Relaxed structures from a DFT study of N on Si's site next to interstitial N in Si (Fd-3m)

They can include metastable forms, forms that only their symmetry keeps from distorting, and reference structures, such as a clean host or a free molecule. Many lattices were held, and may come from another functional. Learned potentials proposed many of the starting structures, and made any amorphous part.

A supercell with the defect (1 N and 511 Si atoms, charge -1), relaxed in r2SCAN:
512
Lattice="21.7769 0 0 0 0 21.777 0 -21.777 0" pbc="T T T"
Si 0.679 -21.097 0.683
Si 6.129 -21.097 0.687
Si 11.571 -21.097 0.685
Si 17.013 -21.097 0.685
Si 3.402 -18.375 0.681
Si 8.848 -18.376 0.685
Si 14.292 -18.376 0.685
Si 19.735 -18.376 0.683
Si 0.681 -15.653 0.681
Si 6.125 -15.652 0.682
Si 11.571 -15.654 0.685
Si 17.014 -15.655 0.684
Si 3.403 -12.93 0.681
Si 8.847 -12.93 0.681
Si 14.291 -12.933 0.686
Si 19.735 -12.932 0.68
Si 0.681 -10.208 0.681
Si 6.125 -10.208 0.681
Si 11.57 -10.207 0.681
Si 17.013 -10.211 0.677
Si 3.403 -7.486 0.68
Si 8.848 -7.486 0.68
Si 14.292 -7.484 0.682
Si 19.735 -7.487 0.678
Si 0.682 -4.763 0.678
Si 6.127 -4.763 0.68
Si 11.57 -4.763 0.684
Si 17.013 -4.762 0.682
Si 3.406 -2.042 0.678
Si 8.849 -2.042 0.684
Si 14.291 -2.042 0.684
Si 19.734 -2.041 0.682
Si 4.762 -19.736 2.044
Si 10.212 -19.737 2.049
Si 15.651 -19.739 2.048
Si 21.092 -19.738 2.046
Si 2.04 -17.015 2.043
Si 7.486 -17.014 2.043
Si 12.931 -17.017 2.049
Si 18.371 -17.018 2.048
Si 4.764 -14.291 2.042
Si 10.208 -14.292 2.043
Si 21.096 -14.293 2.042
Si 2.041 -11.57 2.042
Si 7.486 -11.569 2.042
Si 12.93 -11.569 2.044
Si 18.374 -11.571 2.04
Si 15.653 -8.852 2.036
Si 4.764 -8.847 2.041
Si 10.209 -8.846 2.042
Si 21.096 -8.848 2.041
Si 2.042 -6.125 2.04
Si 7.488 -6.125 2.041
Si 12.933 -6.121 2.046
Si 18.375 -6.127 2.039
Si 4.766 -3.402 2.04
Si 10.212 -3.399 2.048
Si 15.653 -3.401 2.046
Si 21.099 -3.403 2.039
Si 2.047 -0.682 2.037
Si 12.933 -0.68 2.048
Si 18.372 -0.682 2.046
Si 15.651 -14.302 2.053
Si 7.498 -0.679 2.054
Si 3.401 -21.097 3.405
Si 8.873 -21.101 3.429
Si 14.297 -21.103 3.416
Si 19.731 -21.099 3.412
Si 0.68 -18.377 3.404
Si 6.126 -18.376 3.404
Si 11.576 -18.382 3.417
Si 17.013 -18.384 3.416
Si 3.403 -15.653 3.403
Si 8.848 -15.654 3.404
Si 14.295 -15.675 3.427
Si 19.736 -15.655 3.404
Si 0.681 -12.932 3.403
Si 6.126 -12.931 3.404
Si 11.57 -12.932 3.404
Si 17.014 -12.932 3.404
Si 3.403 -10.208 3.403
Si 8.848 -10.208 3.403
Si 14.291 -10.206 3.404
Si 19.735 -10.211 3.402
Si 0.681 -7.487 3.402
Si 6.126 -7.486 3.403
Si 11.571 -7.485 3.403
Si 17.012 -7.495 3.394
Si 3.405 -4.763 3.402
Si 8.85 -4.764 3.403
Si 14.293 -4.761 3.411
Si 19.738 -4.766 3.397
Si 0.687 -2.04 3.396
Si 6.127 -2.042 3.404
Si 11.578 -2.042 3.416
Si 17.013 -2.042 3.412
Si 18.361 -19.752 4.784
Si 2.037 -19.738 4.769
Si 7.49 -19.738 4.766
Si 12.942 -19.745 4.787
Si 15.648 -17.056 4.808
Si 4.763 -17.015 4.765
Si 10.209 -17.016 4.766
Si 21.093 -17.019 4.766
Si 2.041 -14.293 4.764
Si 7.487 -14.292 4.764
Si 12.932 -14.295 4.766
Si 18.373 -14.296 4.764
Si 4.764 -11.57 4.763
Si 10.209 -11.57 4.765
Si 15.653 -11.57 4.764
Si 21.096 -11.572 4.764
Si 2.042 -8.848 4.763
Si 7.487 -8.847 4.764
Si 12.933 -8.843 4.767
Si 18.375 -8.85 4.761
Si 4.766 -6.125 4.763
Si 10.212 -6.123 4.765
Si 15.658 -6.137 4.751
Si 21.098 -6.127 4.762
Si 2.044 -3.403 4.761
Si 7.491 -3.401 4.765
Si 12.946 -3.391 4.784
Si 18.382 -3.411 4.76
Si 4.764 -0.682 4.764
Si 10.254 -0.676 4.81
Si 15.654 -0.684 4.787
Si 21.103 -0.688 4.756
Si 0.672 -21.099 6.129
Si 6.127 -21.097 6.127
Si 3.4 -18.375 6.126
Si 8.856 -18.383 6.128
Si 19.732 -18.382 6.128
Si 0.68 -15.655 6.126
Si 6.128 -15.655 6.127
Si 11.577 -15.66 6.128
Si 17.013 -15.658 6.13
Si 3.404 -12.932 6.125
Si 8.85 -12.933 6.126
Si 14.292 -12.931 6.126
Si 19.735 -12.934 6.126
Si 0.682 -10.211 6.126
Si 6.127 -10.209 6.125
Si 11.57 -10.205 6.126
Si 17.013 -10.206 6.127
Si 3.405 -7.487 6.125
Si 8.85 -7.485 6.125
Si 14.293 -7.478 6.127
Si 19.739 -7.492 6.122
Si 0.687 -4.766 6.123
Si 6.129 -4.763 6.126
Si 11.576 -4.761 6.127
Si 17.019 -4.782 6.106
Si 3.401 -2.041 6.126
Si 8.856 -2.04 6.13
Si 19.746 -2.048 6.114
Si 11.651 -21.112 6.206
Si 17.025 -21.128 6.168
Si 14.308 -18.452 6.204
Si 14.321 -2.055 6.168
Si 21.074 -19.753 7.499
Si 4.762 -19.736 7.486
Si 10.223 -19.743 7.494
Si 2.035 -17.018 7.49
Si 7.49 -17.018 7.487
Si 12.937 -17.027 7.492
Si 18.371 -17.021 7.489
Si 4.764 -14.294 7.487
Si 10.212 -14.296 7.487
Si 15.652 -14.294 7.488
Si 21.095 -14.297 7.488
Si 2.043 -11.572 7.486
Si 7.488 -11.57 7.486
Si 12.931 -11.568 7.486
Si 18.375 -11.57 7.485
Si 4.766 -8.848 7.486
Si 10.212 -8.841 7.489
Si 15.653 -8.842 7.487
Si 21.099 -8.85 7.485
Si 2.044 -6.128 7.485
Si 7.491 -6.124 7.488
Si 12.945 -6.105 7.497
Si 18.383 -6.129 7.476
Si 4.764 -3.403 7.486
Si 10.217 -3.399 7.489
Si 15.731 -3.403 7.488
Si 21.101 -3.409 7.478
Si 18.366 -0.76 7.495
Si 2.037 -0.682 7.488
Si 7.489 -0.68 7.488
Si 15.658 -19.853 7.619
Si 13.052 -0.685 7.622
Si 3.399 -21.096 8.847
Si 19.692 -21.128 8.836
Si 0.667 -18.385 8.846
Si 6.124 -18.375 8.848
Si 3.399 -15.654 8.847
Si 8.85 -15.655 8.849
Si 19.731 -15.66 8.849
Si 0.679 -12.933 8.847
Si 6.127 -12.933 8.847
Si 11.569 -12.929 8.847
Si 17.013 -12.93 8.847
Si 3.407 -10.212 8.847
Si 8.848 -10.205 8.847
Si 14.291 -10.205 8.847
Si 19.734 -10.206 8.847
Si 0.689 -7.494 8.848
Si 6.127 -7.484 8.847
Si 11.578 -7.473 8.846
Si 17.013 -7.477 8.846
Si 3.401 -4.762 8.847
Si 8.856 -4.759 8.848
Si 19.752 -4.779 8.839
Si 14.32 -4.723 8.833
Si 0.672 -2.041 8.848
Si 6.125 -2.041 8.848
Si 8.85 -21.096 8.851
Si 11.574 -18.379 8.855
Si 17.01 -18.382 8.851
Si 14.291 -15.655 8.851
Si 11.578 -2.037 8.851
Si 16.981 -2.021 8.88
Si 14.419 -21.22 9.2
Si 18.373 -3.402 10.132
Si 18.241 -19.854 10.204
Si 2.035 -19.738 10.208
Si 7.485 -19.735 10.209
Si 12.925 -19.729 10.241
Si 21.052 -17.057 10.211
Si 4.761 -17.014 10.208
Si 10.209 -17.016 10.211
Si 15.645 -17.02 10.214
Si 2.03 -14.303 10.209
Si 7.488 -14.293 10.207
Si 12.929 -14.29 10.209
Si 18.373 -14.294 10.208
Si 4.766 -11.572 10.207
Si 10.207 -11.567 10.207
Si 15.652 -11.567 10.207
Si 21.095 -11.569 10.206
Si 2.047 -8.853 10.207
Si 7.498 -8.834 10.21
Si 12.933 -8.84 10.208
Si 18.372 -8.842 10.206
Si 4.764 -6.124 10.206
Si 10.255 -6.078 10.212
Si 15.655 -6.102 10.204
Si 21.107 -6.135 10.2
Si 2.037 -3.4 10.207
Si 7.489 -3.4 10.208
Si 13.053 -3.266 10.201
Si 4.761 -0.68 10.208
Si 10.214 -0.674 10.214
Si 21.075 -0.683 10.206
N 15.212 -0.234 10.648
Si 16.659 -21.22 11.443
Si 14.423 -1.689 11.437
Si 17.027 -4.724 11.54
Si 19.693 -2.054 11.539
Si 0.669 -21.101 11.564
Si 6.123 -21.095 11.57
Si 11.547 -21.072 11.594
Si 19.656 -18.453 11.555
Si 3.398 -18.376 11.568
Si 8.838 -18.367 11.572
Si 14.265 -18.35 11.595
Si 0.655 -15.677 11.564
Si 17.01 -15.655 11.569
Si 6.122 -15.649 11.569
Si 11.562 -15.644 11.572
Si 3.397 -12.933 11.569
Si 8.844 -12.927 11.569
Si 14.291 -12.928 11.569
Si 19.734 -12.931 11.568
Si 0.679 -10.206 11.569
Si 6.129 -10.201 11.569
Si 11.571 -10.203 11.568
Si 17.013 -10.204 11.569
Si 3.401 -7.484 11.569
Si 8.873 -7.459 11.565
Si 14.297 -7.473 11.562
Si 19.732 -7.478 11.566
Si 0.673 -4.76 11.567
Si 6.127 -4.761 11.568
Si 11.651 -4.682 11.553
Si 3.399 -2.041 11.569
Si 8.85 -2.037 11.569
Si 15.66 -3.266 12.809
Si 18.24 -0.685 12.809
Si 4.76 -19.735 12.93
Si 10.187 -19.722 12.943
Si 15.617 -19.731 12.934
Si 21.073 -19.745 12.92
Si 2.033 -17.018 12.929
Si 7.48 -17.008 12.932
Si 12.915 -16.99 12.947
Si 18.366 -17.028 12.923
Si 4.761 -14.29 12.93
Si 10.203 -14.286 12.931
Si 15.651 -14.29 12.93
Si 21.093 -14.295 12.928
Si 2.039 -11.569 12.93
Si 7.485 -11.566 12.93
Si 12.93 -11.566 12.93
Si 18.374 -11.568 12.929
Si 4.763 -8.844 12.929
Si 10.213 -8.839 12.928
Si 15.651 -8.84 12.927
Si 21.092 -8.842 12.927
Si 2.038 -6.12 12.928
Si 7.49 -6.122 12.928
Si 12.943 -6.1 12.919
Si 18.362 -6.106 12.915
Si 4.762 -3.402 12.929
Si 10.224 -3.394 12.922
Si 21.075 -3.39 12.914
Si 2.035 -0.68 12.928
Si 7.485 -0.68 12.931
Si 12.929 -0.649 12.933
Si 19.656 -21.111 14.211
Si 14.309 -4.682 14.211
Si 3.398 -21.097 14.29
Si 8.838 -21.094 14.298
Si 14.265 -21.071 14.315
Si 0.666 -18.382 14.284
Si 6.122 -18.373 14.292
Si 11.56 -18.366 14.299
Si 17.004 -18.381 14.285
Si 3.398 -15.653 14.289
Si 19.731 -15.661 14.283
Si 8.844 -15.649 14.292
Si 14.29 -15.643 14.3
Si 0.679 -12.932 14.29
Si 6.124 -12.929 14.291
Si 11.569 -12.927 14.291
Si 17.013 -12.929 14.291
Si 3.402 -10.207 14.291
Si 8.848 -10.203 14.289
Si 14.292 -10.203 14.289
Si 19.735 -10.205 14.29
Si 0.68 -7.485 14.289
Si 6.127 -7.484 14.289
Si 11.577 -7.471 14.283
Si 17.014 -7.473 14.282
Si 3.4 -4.762 14.291
Si 8.856 -4.76 14.282
Si 19.733 -4.761 14.284
Si 0.667 -2.043 14.281
Si 6.124 -2.041 14.291
Si 11.576 -2.033 14.284
Si 17.011 -2.037 14.283
Si 2.033 -19.736 15.648
Si 18.366 -19.743 15.636
Si 15.648 -17.015 15.65
Si 21.093 -17.015 15.65
Si 18.373 -14.296 15.648
Si 12.931 -8.839 15.648
Si 18.371 -8.841 15.648
Si 4.764 -6.123 15.65
Si 10.21 -6.122 15.649
Si 15.649 -6.078 15.608
Si 21.094 -6.122 15.647
Si 2.035 -3.399 15.647
Si 7.491 -3.401 15.647
Si 12.937 -3.396 15.637
Si 18.371 -3.4 15.644
Si 10.21 -0.676 15.648
Si 15.645 -0.674 15.645
Si 21.052 -0.677 15.607
Si 7.48 -19.733 15.657
Si 12.916 -19.718 15.674
Si 4.76 -17.013 15.651
Si 10.201 -17.008 15.656
Si 2.04 -14.291 15.652
Si 7.484 -14.289 15.653
Si 12.929 -14.285 15.657
Si 4.762 -11.568 15.652
Si 10.207 -11.566 15.651
Si 15.651 -11.567 15.651
Si 21.094 -11.569 15.65
Si 2.041 -8.846 15.651
Si 7.486 -8.845 15.651
Si 4.761 -0.68 15.651
Si 0.654 -21.102 16.988
Si 6.122 -21.096 17.016
Si 11.563 -21.093 17.021
Si 17.01 -21.096 17.01
Si 3.398 -18.376 17.012
Si 8.844 -18.373 17.016
Si 14.289 -18.366 17.022
Si 19.731 -18.383 17.004
Si 0.679 -15.653 17.012
Si 6.123 -15.651 17.014
Si 17.012 -15.654 17.011
Si 11.567 -15.649 17.016
Si 3.402 -12.93 17.013
Si 8.847 -12.928 17.013
Si 14.291 -12.927 17.016
Si 19.734 -12.933 17.011
Si 0.681 -10.208 17.013
Si 6.125 -10.207 17.013
Si 11.571 -10.203 17.012
Si 17.014 -10.204 17.011
Si 3.403 -7.486 17.013
Si 8.848 -7.484 17.012
Si 14.295 -7.461 16.99
Si 19.736 -7.485 17.011
Si 0.68 -4.763 17.011
Si 6.128 -4.762 17.011
Si 11.577 -4.76 17.005
Si 17.013 -4.758 17.007
Si 3.399 -2.041 17.011
Si 8.851 -2.04 17.009
Si 14.291 -2.037 17.01
Si 19.731 -2.04 17.005
Si 4.76 -19.735 18.375
Si 10.203 -19.734 18.379
Si 15.651 -19.735 18.375
Si 21.093 -19.737 18.37
Si 2.04 -17.014 18.374
Si 7.484 -17.013 18.376
Si 12.928 -17.008 18.379
Si 18.373 -17.018 18.369
Si 4.763 -14.291 18.374
Si 10.207 -14.289 18.376
Si 15.652 -14.293 18.373
Si 21.095 -14.292 18.374
Si 2.041 -11.569 18.374
Si 7.486 -11.569 18.374
Si 12.93 -11.566 18.374
Si 18.373 -11.57 18.372
Si 4.764 -8.847 18.374
Si 10.208 -8.845 18.373
Si 15.651 -8.835 18.363
Si 21.096 -8.847 18.373
Si 2.042 -6.124 18.373
Si 7.487 -6.124 18.373
Si 12.932 -6.122 18.37
Si 18.373 -6.124 18.369
Si 4.764 -3.402 18.372
Si 10.212 -3.401 18.369
Si 15.652 -3.4 18.371
Si 21.095 -3.4 18.369
Si 2.029 -0.68 18.362
Si 7.488 -0.681 18.372
Si 12.929 -0.68 18.375
Si 18.372 -0.68 18.371
Si 3.397 -21.097 19.732
Si 8.845 -21.096 19.738
Si 14.291 -21.096 19.737
Si 19.734 -21.097 19.735
Si 0.679 -18.376 19.734
Si 6.124 -18.375 19.737
Si 11.569 -18.374 19.738
Si 17.013 -18.375 19.737
Si 3.402 -15.652 19.735
Si 8.847 -15.652 19.737
Si 14.291 -15.65 19.739
Si 19.734 -15.655 19.733
Si 0.68 -12.931 19.735
Si 6.125 -12.93 19.736
Si 11.57 -12.929 19.737
Si 17.013 -12.933 19.733
Si 3.403 -10.208 19.735
Si 8.847 -10.207 19.735
Si 14.292 -10.202 19.732
Si 19.735 -10.209 19.734
Si 0.681 -7.486 19.734
Si 6.126 -7.485 19.735
Si 11.571 -7.484 19.733
Si 17.014 -7.484 19.733
Si 3.404 -4.763 19.734
Si 8.85 -4.762 19.732
Si 14.292 -4.762 19.734
Si 19.735 -4.762 19.731
Si 0.679 -2.042 19.733
Si 6.127 -2.042 19.733
Si 11.57 -2.041 19.736
Si 17.013 -2.041 19.735
Si 2.039 -19.736 21.097
Si 7.485 -19.736 21.099
Si 12.93 -19.735 21.099
Si 18.373 -19.736 21.097
Si 4.762 -17.014 21.097
Si 10.207 -17.014 21.099
Si 15.651 -17.015 21.098
Si 21.094 -17.015 21.096
Si 2.041 -14.291 21.096
Si 7.486 -14.291 21.097
Si 12.93 -14.291 21.099
Si 18.374 -14.293 21.096
Si 4.763 -11.569 21.096
Si 10.208 -11.569 21.096
Si 15.653 -11.572 21.093
Si 21.096 -11.57 21.096
Si 2.042 -8.847 21.096
Si 7.486 -8.847 21.096
Si 12.93 -8.844 21.097
Si 18.374 -8.848 21.094
Si 4.764 -6.125 21.095
Si 10.209 -6.124 21.095
Si 15.653 -6.124 21.095
Si 21.096 -6.125 21.093
Si 2.043 -3.402 21.094
Si 7.488 -3.402 21.095
Si 12.931 -3.402 21.097
Si 18.374 -3.403 21.095
Si 4.766 -0.682 21.093
Si 10.208 -0.68 21.098
Si 15.652 -0.681 21.098
Si 21.095 -0.681 21.096
